Relaxed point defects in CuDyO2 (R-3m)

Each is one defect in a periodic cell, named by the atoms that it adds and removes. Nearby atoms may have rearranged, and its site needn't be the most stable one. Unless it was free, the lattice is the bulk crystal's, which may come from another functional.

N in place of one O atom (Cu16Dy16NO31, charge +1, atomic moments summing to 1.8 μB), loosely relaxed in r2SCAN:
64
Lattice="7.0574 -4.0746 -5.666 0 8.1492 -5.666 7.0574 4.0746 5.666" pbc="T T T"
N 7.056 4.067 -9.627
O 7.06 2.043 -7.48
O 5.299 5.096 -7.484
O 8.82 5.096 -7.484
Cu 5.292 -1.011 -5.664
Cu 8.825 -1.01 -5.664
Cu 3.534 2.041 -5.669
Cu 7.058 2.046 -5.669
Cu 10.581 2.042 -5.67
Cu 1.766 5.095 -5.66
Cu 5.302 5.096 -5.674
Cu 8.816 5.097 -5.674
Cu 12.35 5.095 -5.66
Cu 3.539 8.15 -5.658
Cu 10.578 8.149 -5.657
O 5.29 -1.004 -3.852
O 8.826 -1.004 -3.852
O 3.532 2.039 -3.865
O 7.057 2.036 -3.857
O 10.584 2.04 -3.866
O 5.29 5.096 -3.864
O 8.825 5.097 -3.863
O 7.058 8.15 -3.865
O 1.775 5.09 -3.848
O 12.339 5.089 -3.849
O 3.541 8.148 -3.846
O 10.573 8.147 -3.846
Dy 3.527 -2.031 -2.833
Dy 7.059 -1.998 -2.821
Dy 5.287 1.027 -2.827
Dy 8.83 1.027 -2.827
Dy 0.001 4.076 -2.834
Dy 3.534 4.066 -2.831
Dy 7.058 4.079 -2.84
Dy 10.582 4.066 -2.83
Dy 1.801 7.112 -2.797
Dy 5.311 7.134 -2.834
Dy 8.805 7.135 -2.833
Dy 12.315 7.111 -2.795
O 3.52 0.004 -1.803
O 7.059 0.005 -1.81
O 10.6 0.005 -1.802
O 12.353 3.05 -1.81
O 1.765 3.051 -1.809
O 5.301 3.061 -1.81
O 8.817 3.062 -1.809
O 3.55 6.105 -1.805
O 7.06 6.109 -1.806
O 10.565 6.104 -1.804
O 5.302 9.177 -1.806
O 8.817 9.176 -1.807
Cu 7.059 -0.005 -0.007
Cu 5.295 3.054 -0.001
Cu 8.823 3.054 0
Cu 7.058 6.114 0.002
O 5.295 3.057 1.809
O 8.821 3.057 1.808
O 7.057 6.116 1.811
Dy 3.533 2.044 2.831
Dy 7.059 2.026 2.808
Dy 5.281 5.102 2.805
Dy 8.836 5.102 2.806
O 7.059 4.079 3.846
Cu 7.058 4.076 5.645

N in place of one O atom (Cu16Dy16NO31, atomic moments summing to 0.9 μB), loosely relaxed in r2SCAN:
64
Lattice="7.0574 -4.0746 -5.666 0 8.1492 -5.666 7.0574 4.0746 5.666" pbc="T T T"
N 7.06 4.077 -9.614
O 7.062 2.029 -7.483
O 5.295 5.094 -7.49
O 8.827 5.093 -7.495
Cu 3.536 2.041 -5.675
Cu 7.059 2.036 -5.673
Cu 5.294 5.094 -5.678
Cu 8.824 5.095 -5.682
O 5.287 -0.999 -3.857
O 8.832 -0.999 -3.855
O 3.535 2.045 -3.866
O 7.059 2.042 -3.862
O 10.586 2.045 -3.865
O 1.774 5.072 -3.86
O 5.29 5.098 -3.865
O 8.829 5.099 -3.869
O 12.346 5.071 -3.857
O 7.06 8.142 -3.858
O 3.541 8.153 -3.859
O 10.577 8.152 -3.859
Dy 7.063 4.081 -2.854
Dy 1.767 7.12 -2.852
Dy 12.355 7.122 -2.851
Dy 3.535 -2.035 -2.839
Dy 7.059 -2.011 -2.828
Dy 5.296 1.028 -2.833
Dy 8.826 1.028 -2.831
Dy 0.005 4.074 -2.834
Dy 3.531 4.074 -2.832
Dy 10.585 4.075 -2.833
Dy 5.296 7.133 -2.833
Dy 8.826 7.13 -2.835
O 3.522 0.005 -1.817
O 7.06 0.039 -1.809
O 10.602 0.007 -1.815
O 1.768 3.044 -1.814
O 12.354 3.045 -1.818
O 5.305 3.067 -1.82
O 8.818 3.067 -1.816
O 3.532 6.11 -1.816
O 7.062 6.108 -1.818
O 10.591 6.109 -1.816
O 5.3 9.177 -1.816
O 8.823 9.175 -1.82
Cu 3.532 0.003 -0.004
Cu 7.06 0.012 -0.002
Cu 10.585 0.004 -0.004
Cu 1.77 3.061 -0.001
Cu 5.298 3.057 -0.008
Cu 8.822 3.055 -0.005
Cu 12.349 3.062 -0.004
Cu 3.526 6.116 -0.008
Cu 7.059 6.114 -0.007
Cu 5.292 9.16 -0.004
Cu 8.828 9.16 -0.007
O 5.296 3.054 1.803
O 8.825 3.052 1.805
O 7.058 6.116 1.803
Dy 3.531 2.042 2.827
Dy 7.06 2.026 2.806
Dy 5.286 5.099 2.798
Dy 8.836 5.102 2.796
O 7.063 4.08 3.827
Cu 7.069 4.071 5.64
